Relaxed point defects in C2SSeAl4 (P21)

Each is one defect in a periodic cell, named by the atoms that it adds and removes. Nearby atoms may have rearranged, and its site needn't be the most stable one. Unless it was free, the lattice is the bulk crystal's, which may come from another functional.

Se in place of one Al atom (Al31C16S8Se9, charge +2, atomic moments summing to 0.6 μB), loosely relaxed in r2SCAN:
64
Lattice="-7.1953 -5.8052 6.072 7.1953 -5.8052 -6.072 7.1854 -5.8052 6.085" pbc="T T T"
Al 4.21 -6.794 -3.39
Se 6.29 -5.808 -2.525
Al 5.972 -9.155 -2.29
Al 2.438 -6.344 -0.728
S 2.735 -8.74 -0.454
S 9.906 -8.74 -0.533
S 2.7 -2.935 -0.513
C 6.273 -8.727 -0.402
Al 6.567 -6.791 -0.259
Al 7.842 -9.708 0.225
Al 0.628 -9.705 0.261
Al 0.675 -3.908 0.264
C 0.91 -11.643 0.403
C 8.121 -11.63 0.414
C 0.922 -5.83 0.406
S 11.667 -11.651 0.507
S 4.473 -11.639 0.516
S 4.479 -5.863 0.519
Al 4.769 -9.276 0.701
Al 1.184 -12.043 2.292
Al 8.465 -12.037 2.278
Al 1.212 -6.23 2.298
Se 8.315 -8.659 2.412
Se 0.92 -8.706 2.523
Se 0.87 -2.905 2.498
Al 4.119 -12.619 2.649
C -2.681 -8.716 2.582
C -2.706 -2.916 2.594
C 4.464 -8.741 2.669
Al -2.997 -6.79 2.687
Al 4.2 -6.72 2.694
Al 10.262 -9.721 3.424
Al 2.993 -3.885 3.385
Se 6.261 -11.688 3.542
C 2.68 -11.639 3.482
C 9.915 -11.634 3.503
Al 2.916 -9.722 3.471
Se -0.901 -5.812 3.544
C 2.701 -5.816 3.484
Se 6.302 -5.819 3.523
Al 5.959 -14.946 3.785
Se 5.964 -9.176 3.781
Al -1.203 -9.136 3.783
Al 2.416 -12.154 5.344
Al -4.77 -6.33 5.334
Al 2.428 -6.319 5.345
S 2.694 -8.731 5.585
C 6.193 -8.746 5.639
C 6.259 -14.54 5.666
C -0.936 -8.722 5.665
Al -0.631 -6.796 5.812
Al 6.515 -6.721 5.784
Al 6.55 -12.622 5.871
Al 0.607 -9.691 6.352
C 0.924 -11.613 6.484
S 4.47 -11.647 6.575
Al 4.751 -15.04 6.808
Al 4.64 -9.288 6.836
Al -2.435 -9.238 6.8
Al 1.255 -11.988 8.358
Se 0.893 -8.694 8.636
C -2.719 -8.726 8.657
Al 3.004 -9.682 9.506
C 2.719 -11.606 9.574

Al in place of one S atom (Al33C16S7Se8, charge +1), loosely relaxed in r2SCAN:
64
Lattice="-7.1953 -5.8052 6.072 7.1953 -5.8052 -6.072 7.1854 -5.8052 6.085" pbc="T T T"
Al 4.203 -6.802 -3.391
Se 6.226 -5.816 -2.418
Al 5.985 -9.183 -2.318
Al 2.165 -6.453 -0.894
S 2.7 -8.721 -0.506
S 9.913 -8.747 -0.502
S 2.642 -2.826 -0.539
C 6.309 -8.843 -0.434
Al 6.686 -6.974 -0.219
Al 0.6 -9.689 0.285
Al 7.88 -9.736 0.269
Al 0.641 -3.851 0.268
C 0.888 -11.61 0.433
C 8.174 -11.645 0.388
C 0.904 -5.805 0.408
S 4.473 -11.616 0.502
S 11.679 -11.64 0.522
Al 4.508 -5.627 0.522
Al 4.784 -9.188 0.75
Al 1.196 -12.053 2.312
Al 8.421 -12.07 2.261
Al 1.247 -6.269 2.276
Se 0.907 -8.716 2.539
Se 8.087 -8.713 2.531
Se 0.91 -2.915 2.537
C 4.502 -8.847 2.649
C -2.716 -8.725 2.597
C -2.705 -2.918 2.593
Al 4.17 -12.54 2.688
Al -3.014 -6.796 2.691
Al 4.233 -6.967 2.812
Al 2.982 -9.733 3.435
Al 10.182 -9.667 3.434
C 2.77 -5.829 3.427
Al 3.036 -3.875 3.364
C 2.668 -11.636 3.503
Se 6.312 -11.634 3.541
C 9.9 -11.614 3.475
Se -0.882 -5.821 3.499
Se 6.27 -5.792 3.522
Al 5.956 -14.9 3.787
Al 6.001 -9.201 3.818
Al -1.231 -9.111 3.793
Al 2.483 -6.351 5.329
Al -4.792 -6.295 5.348
Al 2.431 -12.153 5.353
S 2.705 -8.742 5.578
C -0.902 -8.647 5.645
C 6.245 -14.521 5.678
C 6.253 -8.722 5.68
Al 6.492 -12.595 5.836
Al 6.542 -6.794 5.826
Al -0.611 -6.737 5.779
Al 0.592 -9.683 6.345
C 0.919 -11.625 6.513
S 4.455 -11.632 6.59
Al 4.741 -15.037 6.821
Al 4.745 -9.225 6.815
Al -2.49 -8.989 6.769
Al 1.216 -12.035 8.403
Se 0.893 -8.713 8.617
C -2.713 -8.639 8.69
Al 3.001 -9.693 9.469
C 2.705 -11.608 9.574

Al in place of one S atom (Al33C16S7Se8, charge +3), loosely relaxed in r2SCAN:
64
Lattice="-7.1953 -5.8052 6.072 7.1953 -5.8052 -6.072 7.1854 -5.8052 6.085" pbc="T T T"
Al 4.184 -6.833 -3.395
Se 6.26 -5.851 -2.486
Al 5.96 -9.179 -2.307
Al 2.212 -6.435 -0.849
S 2.597 -2.914 -0.576
S 9.904 -8.76 -0.54
S 2.701 -8.745 -0.488
C 6.254 -8.755 -0.425
Al 6.598 -6.843 -0.264
Al 0.58 -9.707 0.292
Al 7.823 -9.72 0.255
Al 0.573 -3.918 0.284
C 0.868 -11.635 0.428
C 8.161 -11.646 0.396
C 0.894 -5.846 0.421
S 4.46 -11.784 0.495
S 11.665 -11.66 0.519
Al 4.748 -9.132 0.719
Al 5.347 -4.735 1.196
Al 1.203 -12.077 2.304
Al 8.42 -12.068 2.273
Al 1.225 -6.297 2.287
Se 8.081 -8.739 2.51
Se 0.896 -2.936 2.524
C -2.723 -8.753 2.593
Se 0.879 -8.754 2.567
C 4.479 -8.777 2.589
C -2.713 -2.947 2.582
Al -3.01 -6.826 2.682
Al 4.207 -12.621 2.771
Al 4.19 -6.88 2.753
Al 2.987 -9.743 3.387
Al 10.173 -9.725 3.37
Al 2.974 -3.924 3.355
C 2.698 -11.675 3.492
Se 6.291 -11.659 3.544
C 9.894 -11.65 3.485
Se -0.899 -5.86 3.539
C 2.727 -5.848 3.451
Se 6.295 -5.804 3.522
Al 6.013 -14.929 3.787
Al -1.257 -9.22 3.776
Al 5.977 -9.18 3.779
Al -4.894 -6.328 5.288
Al 2.481 -6.336 5.337
Al 2.425 -12.165 5.356
S 2.705 -8.749 5.542
C 6.224 -14.541 5.665
C -1.004 -8.828 5.734
C 6.224 -8.753 5.659
Al 6.495 -12.616 5.848
Al -0.529 -6.82 5.754
Al 6.509 -6.838 5.891
Al 0.72 -9.669 6.327
C 0.909 -11.614 6.513
S 4.444 -11.663 6.596
Al -2.68 -8.298 6.603
Al 4.726 -15.062 6.812
Al 4.726 -9.267 6.811
Al 1.245 -12.083 8.378
C -2.671 -8.853 8.518
Se 0.911 -8.72 8.605
Al 3.008 -9.719 9.475
C 2.706 -11.636 9.561

Al in place of one S atom (Al33C16S7Se8, charge +5), loosely relaxed in r2SCAN:
64
Lattice="-7.1953 -5.8052 6.072 7.1953 -5.8052 -6.072 7.1854 -5.8052 6.085" pbc="T T T"
Al 4.144 -6.869 -3.394
Se 6.227 -5.867 -2.507
Al 5.945 -9.226 -2.337
Al 2.11 -6.485 -0.892
S 2.538 -2.937 -0.589
S 2.682 -8.76 -0.491
C 6.253 -8.785 -0.455
S 9.919 -8.779 -0.539
Al 6.835 -6.969 -0.468
Al 0.586 -9.718 0.33
Al 7.818 -9.741 0.252
Al 0.556 -3.931 0.29
C 8.127 -11.658 0.394
C 0.849 -11.646 0.412
C 0.884 -5.852 0.434
S 4.441 -11.81 0.457
S 11.65 -11.666 0.518
Al 4.744 -9.112 0.699
Al 1.198 -12.098 2.282
Al 8.383 -12.055 2.261
Al 1.217 -6.308 2.293
Se 8.062 -8.743 2.491
Se 0.907 -2.954 2.523
C -2.755 -8.778 2.643
Se 0.868 -8.768 2.61
C 4.484 -8.8 2.578
C -2.74 -2.974 2.578
Al 4.22 -12.549 2.719
Al -3.036 -6.853 2.704
Al 4.124 -6.976 2.961
Al 2.985 -9.766 3.349
Se 6.205 -5.734 3.264
Al 3.002 -3.92 3.336
Al 10.131 -9.757 3.377
C 2.691 -11.681 3.467
C 9.855 -11.685 3.475
Se -0.918 -5.897 3.537
C 2.707 -5.833 3.457
Se 6.289 -11.67 3.568
Al -1.289 -9.249 3.802
Al 5.988 -9.201 3.776
Al 5.935 -14.784 3.958
Al 2.51 -12.193 5.328
Al -4.938 -6.349 5.26
Al 2.45 -6.291 5.345
S 2.756 -8.719 5.507
C 6.208 -8.757 5.654
C 6.221 -14.525 5.793
C -0.996 -8.848 5.785
Al -0.575 -6.802 5.767
Al 6.467 -12.601 5.93
Al 6.488 -6.868 5.967
Al 0.831 -9.715 6.051
C 0.934 -11.622 6.442
S 4.431 -11.667 6.612
Al -2.783 -8.349 6.574
Al 4.719 -9.287 6.814
Al 4.704 -15.088 6.876
Al -1.133 -9.8 7.622
Al 1.251 -12.111 8.319
C -2.639 -8.76 8.547
Se 0.88 -8.734 8.602
C 2.666 -11.663 9.542
Al 3.004 -9.764 9.481

Al in place of one S atom (Al33C16S7Se8, charge -1), loosely relaxed in r2SCAN:
64
Lattice="-7.1953 -5.8052 6.072 7.1953 -5.8052 -6.072 7.1854 -5.8052 6.085" pbc="T T T"
Al 4.146 -6.788 -3.355
Se 6.186 -5.816 -2.354
Al 5.98 -9.138 -2.293
Al 2.347 -6.328 -0.758
S 2.647 -8.788 -0.522
S 9.919 -8.755 -0.514
S 2.648 -2.849 -0.526
C 6.303 -8.785 -0.414
Al 6.653 -6.896 -0.015
Al 0.608 -9.704 0.278
Al 7.857 -9.716 0.259
Al 4.435 -5.738 0.345
Al 0.617 -3.876 0.256
C 8.164 -11.625 0.352
C 0.826 -5.807 0.391
C 0.881 -11.628 0.47
S 4.474 -11.61 0.497
S 11.673 -11.645 0.528
Al 4.737 -9.134 0.725
Al 8.391 -12.061 2.229
Al 1.27 -6.257 2.221
Al 1.181 -12.05 2.349
Se 0.905 -8.717 2.537
Se 8.08 -8.701 2.532
Se 0.905 -2.911 2.543
C 4.492 -8.824 2.64
C -2.721 -8.731 2.603
C -2.718 -2.909 2.605
Al 4.172 -12.55 2.663
Al 4.279 -6.913 2.669
Al -3.003 -6.798 2.694
Al 3.054 -3.889 3.338
C 9.818 -11.616 3.431
Al 2.984 -9.718 3.431
Al 10.17 -9.696 3.434
C 2.789 -5.834 3.397
C 2.679 -11.632 3.506
Se 6.285 -11.632 3.523
Se -0.886 -5.791 3.489
Se 6.304 -5.803 3.576
Al 5.959 -14.919 3.792
Al 5.982 -9.19 3.81
Al -1.232 -9.124 3.802
Al 2.477 -6.343 5.294
Al 2.46 -12.154 5.363
Al -4.784 -6.313 5.379
S 2.711 -8.732 5.58
C -0.866 -8.625 5.632
C 6.239 -14.536 5.682
C 6.239 -8.72 5.679
Al -0.613 -6.726 5.75
Al 6.502 -12.603 5.816
Al 6.542 -6.795 5.835
Al 0.597 -9.709 6.341
C 1.01 -11.624 6.531
S 4.459 -11.641 6.586
Al 4.739 -15.049 6.825
Al -2.378 -9.156 6.789
Al 4.738 -9.224 6.824
Al 1.249 -12.021 8.415
Se 0.889 -8.721 8.604
C -2.695 -8.648 8.677
Al 2.995 -9.697 9.502
C 2.723 -11.621 9.598

Al in place of one S atom (Al33C16S7Se8, charge -3), loosely relaxed in r2SCAN:
64
Lattice="-7.1953 -5.8052 6.072 7.1953 -5.8052 -6.072 7.1854 -5.8052 6.085" pbc="T T T"
Al 4.181 -6.784 -3.348
Se 6.345 -5.801 -2.603
Al 5.993 -9.174 -2.309
Al 2.429 -6.308 -0.794
S 2.641 -8.787 -0.572
S 2.663 -2.899 -0.553
C 6.34 -8.749 -0.476
S 9.919 -8.748 -0.493
Al 6.612 -6.788 -0.275
Al 0.649 -9.714 0.241
Al 0.635 -3.885 0.239
Al 7.802 -9.731 0.252
C 0.946 -11.636 0.394
C 8.066 -11.646 0.404
Al 4.459 -5.897 0.449
C 0.863 -5.807 0.354
S 4.459 -11.691 0.459
S 11.67 -11.651 0.513
Al 4.768 -8.508 0.723
Al 1.37 -6.242 2.182
Al 8.359 -12.066 2.251
Al 1.232 -12.045 2.262
Se 0.929 -8.704 2.512
Se 8.079 -8.707 2.523
Se 0.927 -2.914 2.509
Al 4.192 -12.567 2.612
C -2.712 -8.737 2.584
C -2.71 -2.915 2.596
C 4.492 -8.738 2.672
Al -2.994 -6.801 2.657
Al 4.143 -6.789 2.708
C 9.827 -11.617 3.383
Al 3.028 -9.716 3.393
Al 10.176 -9.706 3.406
Al 3.043 -3.9 3.379
C 2.708 -11.634 3.462
Se 6.282 -11.619 3.532
Se -0.89 -5.825 3.471
C 2.675 -5.798 3.568
Se 6.31 -5.803 3.581
Al 5.962 -14.946 3.797
Al -1.22 -9.154 3.779
Al 5.961 -9.152 3.809
Al 2.47 -12.154 5.318
Al -4.73 -6.337 5.328
Al 2.389 -6.34 5.381
C -0.904 -8.69 5.631
S 2.7 -8.736 5.583
C 6.257 -14.542 5.682
C 6.256 -8.712 5.682
Al 6.533 -12.606 5.803
Al -0.691 -6.769 5.771
Al 6.573 -6.784 5.808
Al 0.597 -9.728 6.318
C 1.014 -11.631 6.464
S 4.478 -11.638 6.561
Al 4.747 -15.062 6.81
Al -2.394 -9.294 6.836
Al 4.743 -9.212 6.811
Al 1.221 -12.042 8.35
Se 0.882 -8.732 8.589
C -2.695 -8.667 8.7
C 2.713 -11.639 9.534
Al 2.996 -9.711 9.48

Al in place of one S atom (Al33C16S7Se8, charge +2, atomic moments summing to 0.4 μB), relaxed in r2SCAN:
64
Lattice="-7.1953 -5.8052 6.072 7.1953 -5.8052 -6.072 7.1854 -5.8052 6.085" pbc="T T T"
Al 4.187 -6.806 -3.392
Se 6.264 -5.805 -2.494
Al 5.954 -9.12 -2.3
Al 2.263 -6.424 -0.82
S 9.917 -8.753 -0.53
S 2.717 -8.749 -0.5
S 2.673 -2.933 -0.548
C 6.25 -8.699 -0.407
Al 6.601 -6.771 -0.248
Al 0.601 -9.718 0.258
Al 7.829 -9.661 0.285
Al 0.6 -3.916 0.275
C 0.885 -11.648 0.403
C 8.158 -11.578 0.435
C 0.904 -5.844 0.413
S 4.47 -11.794 0.492
S 11.675 -11.658 0.517
Al 4.749 -9.149 0.739
Al 4.967 -5.061 1.435
Al 1.189 -12.075 2.292
Al 8.403 -12.054 2.297
Al 1.193 -6.275 2.292
Se 0.912 -8.748 2.508
Se 8.086 -8.721 2.545
Se 0.892 -2.925 2.522
C 4.466 -8.848 2.625
C -2.719 -8.73 2.566
C -2.719 -2.918 2.578
Al 4.176 -12.669 2.709
Al -3.014 -6.805 2.662
Al 4.04 -6.988 2.794
Al 2.978 -9.788 3.421
Al 10.197 -9.707 3.387
Al 2.939 -3.931 3.4
C 2.691 -11.71 3.476
Se 6.269 -11.683 3.539
C 9.896 -11.635 3.495
C 2.651 -5.856 3.522
Se -0.918 -5.77 3.489
Se 6.288 -5.828 3.499
Al -1.208 -9.127 3.719
Al 6.022 -14.959 3.768
Al 5.973 -9.205 3.795
Al 2.45 -12.173 5.346
Al -4.829 -6.344 5.304
Al 2.454 -6.345 5.398
C 6.238 -14.551 5.648
S 2.701 -8.763 5.567
C -0.851 -8.616 5.555
C 6.242 -8.758 5.665
Al -0.5 -6.71 5.687
Al 6.513 -12.624 5.827
Al 6.521 -6.843 5.866
Al 0.595 -9.697 6.323
C 0.965 -11.624 6.492
S 4.469 -11.655 6.58
Al -2.469 -8.478 6.578
Al 4.739 -15.056 6.797
Al 4.726 -9.254 6.807
Al 1.25 -12.061 8.363
C -2.697 -8.902 8.533
Se 0.895 -8.72 8.591
Al 3.003 -9.706 9.464
C 2.709 -11.627 9.561

Al in place of one S atom (Al33C16S7Se8, charge +4, atomic moments summing to 0.3 μB), loosely relaxed in r2SCAN:
64
Lattice="-7.1953 -5.8052 6.072 7.1953 -5.8052 -6.072 7.1854 -5.8052 6.085" pbc="T T T"
Al 4.162 -6.849 -3.398
Se 6.243 -5.862 -2.499
Al 5.952 -9.196 -2.321
Al 2.147 -6.464 -0.879
S 2.569 -2.927 -0.586
S 2.688 -8.751 -0.489
S 9.902 -8.761 -0.54
C 6.251 -8.762 -0.437
Al 6.681 -6.883 -0.347
Al 0.578 -9.711 0.307
Al 7.822 -9.722 0.254
Al 0.566 -3.926 0.284
C 0.857 -11.64 0.42
C 8.143 -11.647 0.392
C 0.879 -5.852 0.423
S 4.447 -11.798 0.486
S 11.655 -11.66 0.518
Al 4.742 -9.125 0.708
Al 1.199 -12.087 2.293
Al 8.399 -12.064 2.265
Al 1.217 -6.305 2.285
Se 8.073 -8.735 2.503
Se 0.903 -2.944 2.521
C -2.731 -8.764 2.612
Se 0.874 -8.759 2.582
C 4.482 -8.787 2.583
C -2.725 -2.958 2.579
Al -3.019 -6.838 2.694
Al 4.213 -12.604 2.752
Al 4.163 -6.925 2.867
Al 2.992 -3.925 3.339
Al 2.983 -9.757 3.362
Al 10.158 -9.739 3.368
C 2.716 -5.841 3.448
C 2.692 -11.683 3.485
Se 6.284 -11.665 3.55
C 9.872 -11.666 3.477
Se -0.906 -5.875 3.542
Se 6.26 -5.782 3.452
Al 5.992 -14.869 3.841
Al -1.265 -9.237 3.789
Al 5.984 -9.192 3.776
Al -4.908 -6.338 5.282
Al 2.466 -6.309 5.338
Al 2.438 -12.169 5.35
S 2.745 -8.729 5.517
C 6.221 -14.534 5.704
C 6.219 -8.756 5.655
C -0.993 -8.837 5.761
Al -0.557 -6.809 5.766
Al 6.472 -12.61 5.874
Al 6.498 -6.853 5.923
Al 0.802 -9.633 6.244
C 0.886 -11.584 6.508
S 4.423 -11.664 6.601
Al -2.726 -8.331 6.585
Al 4.718 -15.07 6.833
Al 4.73 -9.279 6.814
Al -1.445 -10.265 7.402
Al 1.249 -12.096 8.369
C -2.646 -8.833 8.52
Se 0.892 -8.735 8.593
Al 3.002 -9.735 9.477
C 2.694 -11.646 9.559

Al in place of one S atom (Al33C16S7Se8, charge -2, atomic moments summing to 0.4 μB), loosely relaxed in r2SCAN:
64
Lattice="-7.1953 -5.8052 6.072 7.1953 -5.8052 -6.072 7.1854 -5.8052 6.085" pbc="T T T"
Al 4.174 -6.787 -3.37
Se 6.297 -5.805 -2.536
Al 5.991 -9.155 -2.316
Al 2.388 -6.316 -0.751
S 2.643 -8.781 -0.563
S 9.92 -8.751 -0.511
C 6.339 -8.745 -0.472
S 2.665 -2.887 -0.547
Al 6.668 -6.812 -0.213
Al 0.632 -9.711 0.239
Al 0.628 -3.882 0.241
Al 7.819 -9.724 0.252
C 0.924 -11.633 0.408
C 8.104 -11.637 0.394
Al 4.476 -5.872 0.44
C 0.839 -5.809 0.38
S 4.467 -11.662 0.47
S 11.668 -11.652 0.507
Al 4.758 -8.626 0.711
Al 1.275 -6.238 2.223
Al 8.383 -12.06 2.259
Al 1.209 -12.045 2.284
Se 0.921 -8.709 2.506
Se 8.082 -8.704 2.519
Se 0.919 -2.912 2.512
Al 4.185 -12.57 2.605
C -2.713 -8.735 2.579
C -2.712 -2.913 2.586
C 4.489 -8.766 2.659
Al -3 -6.802 2.662
Al 4.175 -6.848 2.745
C 9.845 -11.62 3.428
Al 3.009 -9.725 3.392
Al 10.18 -9.701 3.413
Al 3.04 -3.894 3.359
C 2.703 -11.641 3.463
Se 6.284 -11.623 3.524
Se -0.898 -5.809 3.48
C 2.696 -5.811 3.5
Se 6.304 -5.804 3.557
Al 5.959 -14.939 3.777
Al 5.974 -9.166 3.798
Al -1.216 -9.139 3.77
Al 2.484 -12.153 5.322
Al -4.736 -6.326 5.345
Al 2.412 -6.34 5.346
C -0.885 -8.668 5.616
S 2.707 -8.734 5.571
C 6.248 -14.542 5.666
C 6.253 -8.716 5.67
Al 6.519 -12.607 5.799
Al -0.67 -6.752 5.773
Al 6.567 -6.789 5.802
Al 0.606 -9.715 6.317
C 1.038 -11.619 6.478
S 4.478 -11.64 6.563
Al 4.744 -15.058 6.803
Al -2.389 -9.241 6.788
Al 4.745 -9.219 6.804
Al 1.238 -12.035 8.361
Se 0.89 -8.728 8.59
C -2.699 -8.676 8.668
Al 2.999 -9.708 9.479
C 2.717 -11.633 9.551

Al in place of one C atom (Al33C15S8Se8, charge -1), loosely relaxed in r2SCAN:
64
Lattice="-7.1953 -5.8052 6.072 7.1953 -5.8052 -6.072 7.1854 -5.8052 6.085" pbc="T T T"
Al 4.205 -6.798 -3.412
Se 6.25 -5.816 -2.422
Al 5.966 -9.155 -2.279
Al 2.465 -6.268 -0.746
S 2.77 -8.62 -0.55
S 2.777 -3.017 -0.559
S 9.898 -8.746 -0.473
C 6.263 -8.728 -0.397
Al 6.545 -6.799 -0.215
Al 0.601 -9.335 0.2
Al 0.614 -3.84 0.246
Al 7.816 -9.701 0.28
C 8.117 -11.624 0.412
C 0.939 -5.777 0.4
Al 0.93 -11.632 0.492
S 4.559 -11.645 0.5
S 11.571 -11.65 0.487
S 4.473 -5.828 0.534
Al 4.734 -9.231 0.714
Al 8.441 -12.056 2.272
Al 1.22 -6.187 2.301
C -2.67 -8.755 2.564
C 4.447 -8.731 2.569
Se 8.096 -8.714 2.555
Se 0.907 -8.625 2.582
Al -2.927 -6.826 2.605
Se 0.885 -2.971 2.592
C -2.696 -2.914 2.581
Al 4.165 -12.595 2.666
Al 1.285 -12.117 2.726
Al 4.174 -6.797 2.669
Al 2.993 -9.691 3.432
Al 10.227 -9.721 3.371
Al 3.003 -3.899 3.409
Se 6.314 -11.628 3.451
C 9.91 -11.63 3.458
C 2.72 -5.818 3.494
Se 6.247 -5.797 3.506
Se -0.904 -5.817 3.559
C 2.852 -11.611 3.705
Al 5.926 -9.225 3.72
Al 5.934 -14.912 3.766
Al -1.2 -9.146 3.785
Al -4.526 -6.446 5.153
Al 2.409 -6.321 5.344
Al 2.489 -12.157 5.495
C 6.161 -14.349 5.6
C 6.137 -8.903 5.6
S 2.675 -8.729 5.596
C -0.923 -8.728 5.673
Al 6.291 -6.981 5.716
Al 6.531 -12.462 5.753
Al -0.619 -6.798 5.835
Al 0.621 -9.709 6.357
C 0.914 -11.638 6.526
S 4.514 -11.633 6.616
Al 4.78 -15.043 6.783
Al -2.438 -9.251 6.797
Al 4.692 -9.293 6.82
Al 1.219 -12.051 8.402
C -2.748 -8.716 8.643
Se 0.902 -8.727 8.623
C 2.804 -11.628 9.424
Al 3.017 -9.696 9.473

Al in place of one Se atom (Al33C16S8Se7, charge +1, atomic moments summing to 0.8 μB), relaxed in r2SCAN:
64
Lattice="-7.1953 -5.8052 6.072 7.1953 -5.8052 -6.072 7.1854 -5.8052 6.085" pbc="T T T"
Al 4.174 -6.805 -3.381
Se 6.279 -5.815 -2.545
Al 5.971 -9.145 -2.296
Al 2.439 -6.344 -0.716
S 2.705 -8.746 -0.498
S 9.903 -8.742 -0.505
S 2.701 -2.935 -0.501
C 6.266 -8.73 -0.416
Al 6.572 -6.805 -0.265
Al 0.61 -9.659 0.241
C 0.849 -11.624 0.298
Al 7.815 -9.704 0.27
Al 0.646 -3.916 0.286
C 8.109 -11.632 0.425
C 0.948 -5.832 0.427
S 4.464 -11.632 0.47
S 11.648 -11.643 0.531
S 4.532 -5.835 0.572
Al 4.762 -9.236 0.722
Al 1.179 -12.031 2.25
Al 8.41 -12.03 2.314
Al 1.225 -6.247 2.301
Se 0.899 -8.72 2.525
Se 8.096 -8.705 2.54
Se 0.903 -2.896 2.53
Al 4.169 -12.559 2.624
C -2.714 -8.733 2.592
C 4.488 -8.733 2.594
C -2.715 -2.923 2.592
Al -2.976 -6.809 2.665
Al 4.132 -6.838 2.703
C 2.681 -11.612 3.422
Al 2.993 -9.688 3.401
Al 10.192 -9.7 3.417
Al 3.02 -3.878 3.406
Se 6.276 -11.607 3.544
C 9.903 -11.628 3.517
Se -0.889 -5.812 3.529
C 2.713 -5.809 3.508
Al 6.544 -5.666 3.72
Al 5.942 -14.74 3.786
Al -1.227 -9.147 3.776
Al 5.977 -9.098 3.799
Al 2.43 -12.154 5.279
Al -4.77 -6.365 5.298
Al 2.423 -6.337 5.367
S 2.704 -8.74 5.57
C 6.241 -14.482 5.693
C 6.233 -8.816 5.712
C -0.931 -8.728 5.654
Al 6.556 -12.557 5.831
Al -0.634 -6.799 5.805
Al 6.454 -6.932 6.009
Al 0.628 -9.698 6.324
C 0.944 -11.627 6.421
S 4.454 -11.66 6.569
Al 4.737 -15.026 6.816
Al 4.707 -9.297 6.832
Al -2.43 -9.226 6.801
Al 1.327 -12.074 8.268
C -2.74 -8.683 8.641
Se 0.899 -8.707 8.605
C 2.74 -11.622 9.548
Al 2.997 -9.686 9.488

Al in place of one Se atom (Al33C16S8Se7, charge +3), loosely relaxed in r2SCAN:
64
Lattice="-7.1953 -5.8052 6.072 7.1953 -5.8052 -6.072 7.1854 -5.8052 6.085" pbc="T T T"
Al 4.167 -6.836 -3.394
Se 6.258 -5.815 -2.561
Al 5.971 -9.163 -2.314
Al 2.471 -6.349 -0.745
S 9.912 -8.752 -0.531
S 2.756 -8.741 -0.505
S 2.687 -2.957 -0.532
C 6.274 -8.737 -0.44
Al 6.559 -6.817 -0.278
Al 7.819 -9.708 0.245
Al 0.653 -4 0.242
C 0.81 -11.576 0.269
S 11.723 -11.688 0.446
C 8.115 -11.636 0.395
Al 0.78 -9.547 0.384
C 0.948 -5.914 0.398
S 4.437 -11.618 0.461
S 4.521 -5.826 0.534
Al 4.794 -9.227 0.724
Al 1.155 -11.962 2.286
Al 8.426 -12.05 2.267
Al 1.222 -6.227 2.297
C -2.718 -8.747 2.536
Se 8.055 -8.695 2.543
Se 0.874 -2.871 2.47
Al 4.087 -12.546 2.575
Se 0.899 -8.696 2.59
C 4.51 -8.699 2.596
Al -3.023 -6.826 2.638
Al 4.14 -6.795 2.642
C -2.715 -2.949 2.56
C 2.657 -11.585 3.444
Al 3.026 -9.667 3.426
Al 10.179 -9.704 3.37
Al 3.024 -3.868 3.388
Se 6.27 -11.695 3.519
C 9.899 -11.635 3.474
Se -0.917 -5.818 3.506
C 2.725 -5.794 3.481
Al 5.972 -14.393 3.604
Al -1.269 -9.153 3.767
Al 5.983 -9.09 3.788
Al 2.398 -12.157 5.31
Al -4.756 -6.39 5.296
Al 2.416 -6.355 5.327
C 6.307 -14.703 5.547
S 2.7 -8.759 5.571
C -0.947 -8.721 5.63
C 6.236 -8.889 5.694
Al 6.568 -12.648 5.8
Al -0.639 -6.796 5.776
Al 0.597 -9.709 6.296
Al 6.55 -7.135 6.319
S 4.464 -11.74 6.54
C 0.9 -11.633 6.471
Al 4.716 -15.086 6.771
Al 4.689 -9.37 6.808
Al -2.451 -9.224 6.759
Al 1.215 -12.045 8.336
C -2.776 -8.663 8.59
Se 0.915 -8.744 8.572
C 2.679 -11.634 9.544
Al 3.011 -9.713 9.479
Al -0.521 -10.923 10.772

Al in place of one Se atom (Al33C16S8Se7, charge +5), loosely relaxed in r2SCAN:
64
Lattice="-7.1953 -5.8052 6.072 7.1953 -5.8052 -6.072 7.1854 -5.8052 6.085" pbc="T T T"
Al 4.186 -6.848 -3.364
Se 6.279 -5.865 -2.496
Al 5.991 -9.188 -2.296
Al 2.327 -6.402 -0.747
S 2.544 -2.929 -0.599
S 2.719 -8.777 -0.466
S 9.94 -8.776 -0.521
C 6.299 -8.809 -0.423
Al 6.608 -6.901 -0.288
Al 0.606 -9.706 0.296
Al 7.851 -9.747 0.263
Al 0.589 -3.939 0.335
C 8.183 -11.67 0.448
C 0.858 -11.639 0.406
S 4.456 -11.788 0.476
S 11.691 -11.655 0.524
C 0.935 -5.847 0.474
Al 4.794 -9.153 0.723
S 4.684 -5.933 0.704
Al 1.197 -12.069 2.301
Al 8.415 -12.076 2.316
Al 1.217 -6.257 2.351
Se 8.052 -8.707 2.536
Se 0.942 -2.934 2.548
C -2.715 -8.781 2.639
Se 0.89 -8.751 2.593
C 4.501 -8.812 2.614
C -2.711 -2.961 2.613
Al 4.204 -12.523 2.716
Al 4.001 -6.976 2.653
Al -2.954 -6.857 2.728
Al 2.991 -9.752 3.397
Al 10.167 -9.757 3.374
Al 3.049 -3.92 3.365
C 2.689 -11.668 3.489
C 9.882 -11.688 3.516
C 2.756 -5.834 3.51
Se 6.308 -11.691 3.602
Se -0.886 -5.864 3.584
Al -1.245 -9.247 3.811
Al 5.969 -9.144 3.831
Al 5.981 -14.411 3.882
Al 2.463 -12.21 5.335
Al -4.941 -6.369 5.261
Al 2.503 -6.32 5.379
S 2.781 -8.725 5.545
C 6.243 -14.521 5.747
C 6.228 -8.772 5.709
C -0.966 -8.802 5.788
Al -0.511 -6.807 5.794
Al 6.536 -12.601 5.987
Al 0.837 -9.686 6.126
Al 6.504 -6.917 6.121
C 0.906 -11.616 6.47
Al -2.762 -8.283 6.545
S 4.453 -11.679 6.629
Al 4.735 -15.07 6.857
Al 4.729 -9.313 6.859
Al -1.299 -9.949 7.489
Al 1.464 -12.162 8.226
C -2.614 -8.761 8.543
Se 0.83 -8.903 8.626
Al 3.045 -9.75 9.531
C 2.719 -11.662 9.56
